Relaxed surfaces of HoCuSeS (P3m1)

Miller indices refer to the conventional cell with roughly a = 4.0 Å, c = 6.2 Å. A slab's termination, or an adsorbate's site, needn't be the most stable one. Unless it was free, the lattice is the bulk crystal's, which may come from another functional.

A (10-12) slab (7 Cu, 7 Ho, 7 S and 7 Se atoms), relaxed in r2SCAN with the first 12 atoms held:
28
Lattice="4.01 0 0 0 9.2941 0 0 0 29.9648" pbc="T T F"
S 2.005 6.449 12.285
Ho 0 8.208 12.522
Cu 0 2.339 12.89
Se 2.005 0.946 13.064
S 0 3.854 14.593
Ho 2.005 5.613 14.829
Cu 2.005 9.038 15.197
Se 0 7.645 15.372
S 2.005 1.259 16.9
Ho 0 3.018 17.137
Cu 0 6.443 17.505
Se 2.005 5.049 17.68
S 2.005 2.34 7.683
Ho 0 4.009 8.11
Se 2.005 6.074 8.162
Cu 0 7.039 8.968
S 0 9.016 9.972
Ho 2.005 1.482 10.174
Cu 2.005 5.161 10.415
Se 0 3.563 10.79
S 0 7.995 19.144
Ho 2.005 0.47 19.452
Cu 2.005 3.961 19.913
Se 0 2.504 20.012
Ho 0 7.01 21.569
Cu 0 0.871 21.741
S 2.005 5.378 21.662
Se 2.005 9.084 22.371

A (10-11) slab (5 Cu, 5 Ho, 5 S and 5 Se atoms), relaxed in r2SCAN with the first 4 atoms held:
20
Lattice="4.01 0 0 2.005 7.0853 0 0 0 28.5649" pbc="T T F"
Cu 4.01 5.338 13.724
Se 2.005 4.077 14.343
Ho 4.01 1.98 14.492
S 2.005 0.239 14.841
Se 4.01 0.245 8.007
Cu 2.005 1.427 8.561
Ho 4.01 5.411 8.677
S 2.005 3.639 8.767
Cu 4.01 0.144 10.447
Se 4.01 5.883 11.322
Ho 2.005 3.722 11.545
S 4.01 1.995 11.744
Cu 2.005 3.623 16.779
Se 4.01 2.401 17.328
Ho 2.005 0.348 17.613
S 2.005 5.666 17.736
Cu 4.01 1.915 19.919
Se 2.005 0.585 20.397
Ho 2.005 5.509 20.371
S 4.01 3.953 20.887

A (0001) slab (6 Cu, 6 Ho, 6 S and 6 Se atoms), relaxed in r2SCAN with the first 12 atoms held:
24
Lattice="4.01 0 0 0 6.9455 0 0 0 33.8676" pbc="T T F"
Se 2.005 1.158 13.05
Se 0 4.63 13.05
Cu 0 2.315 13.846
Cu 2.005 5.788 13.846
S 0 2.315 16.125
S 2.005 5.788 16.125
Ho 0 0 17.471
Ho 2.005 3.473 17.471
Se 2.005 1.158 19.226
Se 0 4.63 19.226
Cu 0 2.315 20.022
Cu 2.005 5.788 20.022
Cu 2.005 1.157 9.528
S 0 2.238 9.796
S 2.005 5.844 9.894
Ho 2.005 3.527 11.305
Ho 0 6.904 11.379
S 0 2.287 22.28
S 2.005 5.82 22.279
Ho 2.005 3.51 23.655
Ho 0 6.922 23.676
Se 0 4.656 25.354
Se 2.005 1.124 25.471
Cu 0 2.349 25.665

A (20-21) slab (7 Cu, 7 Ho, 7 S and 7 Se atoms), relaxed in r2SCAN with the first 10 atoms held:
28
Lattice="4.01 0 0 2.005 12.8306 0 0 0 26.7587" pbc="T T F"
Ho 2.005 10.952 11.652
Cu 4.01 7.149 11.786
S 4.01 9.343 12.402
Se 2.005 6.07 12.685
Ho 4.01 4.066 13.324
Cu 2.005 0.264 13.457
S 2.005 2.457 14.074
Se 2.005 12.015 14.356
Ho 4.01 10.012 14.996
Cu 2.005 6.209 15.129
Se 4.01 0.902 7.569
Ho 4.01 12.111 8.464
S 2.005 10.294 9.059
Se 4.01 6.858 9.277
Cu 2.005 8.111 9.326
Cu 4.01 1.23 9.929
Ho 2.005 5.073 10.134
S 4.01 3.392 10.717
Se 2.005 0.166 11.061
S 2.005 8.353 15.764
Se 4.01 4.994 16.047
Ho 2.005 2.886 16.65
Cu 4.01 7.293 16.804
Cu 2.005 12.247 16.848
S 4.01 1.574 17.564
Se 4.01 11.101 17.652
Ho 2.005 9.134 18.307
S 4.01 7.627 19.029

A (11-20) slab with CO added as an adsorbate (1 C, 4 Cu, 4 Ho, 1 O, 4 S and 4 Se atoms), relaxed in RPBE with the first 8 atoms held:
18
Lattice="6.2907 0 0 0 7.0755 0 0 0 21.4676" pbc="T T F"
S 4.938 1.404 6.289
Se 1.603 5.85 6.252
Ho 6.283 3.596 6.797
Cu 2.864 0.737 6.899
Cu 2.638 4.739 8.126
Ho 6.226 0.094 8.193
Se 1.767 2.36 8.487
S 4.889 4.806 8.586
S 4.917 1.231 10.411
Se 1.782 5.86 10.473
Ho 6.202 3.604 10.758
Cu 2.694 1.079 10.931
Ho 0.06 0.035 12.21
Se 1.636 2.33 12.674
Cu 2.635 4.795 12.688
S 4.948 4.935 12.671
C 1.992 5.376 14.338
O 1.838 5.505 15.473

A (11-20) slab (7 Cu, 7 Ho, 7 S and 7 Se atoms), relaxed in r2SCAN+rVV10:
28
Lattice="6.1419 0 0 0 6.9152 0 0 0 27.3175" pbc="T T F"
Se 1.598 2.252 7.522
S 4.833 4.78 7.591
Ho 0.012 0.039 7.955
Cu 2.822 4.13 8.216
Cu 2.481 1.268 9.518
Ho 6.117 3.513 9.526
S 4.748 1.196 9.74
Se 1.776 5.784 9.672
Se 1.722 2.318 11.632
S 4.812 4.623 11.65
Ho 6.136 0.015 11.721
Cu 2.548 4.596 11.69
Cu 2.484 1.209 13.659
S 4.763 1.182 13.659
Ho 0.006 3.472 13.659
Se 1.766 5.783 13.659
Ho 6.136 0.015 15.596
Cu 2.548 4.596 15.628
Se 1.722 2.318 15.685
S 4.812 4.623 15.668
S 4.748 1.196 17.577
Se 1.776 5.784 17.646
Cu 2.481 1.268 17.8
Ho 6.117 3.513 17.791
Cu 2.822 4.13 19.101
Ho 0.012 0.039 19.363
S 4.833 4.78 19.726
Se 1.598 2.252 19.796

A (10-12) slab (7 Cu, 7 Ho, 7 S and 7 Se atoms), relaxed in r2SCAN+rVV10 with the first 12 atoms held:
28
Lattice="3.9925 0 0 0 9.249 0 0 0 29.9014" pbc="T T F"
S 1.996 6.405 12.262
Ho 0 8.161 12.505
Cu 0 2.311 12.86
Se 1.996 0.936 13.047
S 0 3.819 14.558
Ho 1.996 5.576 14.801
Cu 1.996 8.975 15.156
Se 0 7.6 15.343
S 1.996 1.234 16.854
Ho 0 2.991 17.097
Cu 0 6.389 17.452
Se 1.996 5.014 17.639
S 1.996 2.301 7.677
Ho 0 3.973 8.098
Se 1.996 6.039 8.148
Cu 0 6.967 9.001
S 0 8.959 9.961
Ho 1.996 1.467 10.172
Cu 1.996 5.121 10.396
Se 0 3.546 10.779
S 0 7.934 19.089
Ho 1.996 0.449 19.4
Cu 1.996 3.916 19.837
Se 0 2.478 19.963
Ho 0 6.952 21.51
S 1.996 5.317 21.6
Cu 0 0.859 21.689
Se 1.996 9.019 22.309

A (10-12) slab (10 Cu, 10 Ho, 10 S and 10 Se atoms), relaxed in r2SCAN+rVV10 with the first 12 atoms held:
40
Lattice="3.9925 0 0 0 9.249 0 0 0 36.7897" pbc="T T F"
Cu 1.996 8.975 15.156
Se 0 7.6 15.343
S 1.996 1.234 16.854
Ho 0 2.991 17.097
Cu 0 6.389 17.452
Se 1.996 5.014 17.639
S 0 7.898 19.15
Ho 1.996 0.406 19.393
Cu 1.996 3.804 19.748
Se 0 2.429 19.935
S 1.996 5.313 21.446
Ho 0 7.07 21.689
S 1.996 2.297 7.671
Ho 0 3.968 8.1
Se 1.996 6.032 8.151
Cu 0 6.959 9.003
S 0 8.949 9.966
Ho 1.996 1.457 10.163
Cu 1.996 5.107 10.396
Se 0 3.534 10.781
S 1.996 6.397 12.257
Ho 0 8.165 12.517
Cu 0 2.298 12.877
Se 1.996 0.937 13.038
S 0 3.82 14.56
Ho 1.996 5.574 14.803
Cu 0 1.23 22.053
Se 1.996 9.101 22.217
S 0 2.753 23.738
Ho 1.996 4.506 24
Cu 1.996 7.869 24.298
Se 0 6.511 24.538
S 1.996 0.167 25.955
Ho 0 1.935 26.272
Cu 0 5.401 26.731
Se 1.996 3.965 26.853
Ho 1.996 8.439 28.381
S 0 6.805 28.49
Cu 1.996 2.339 28.568
Se 0 1.251 29.184
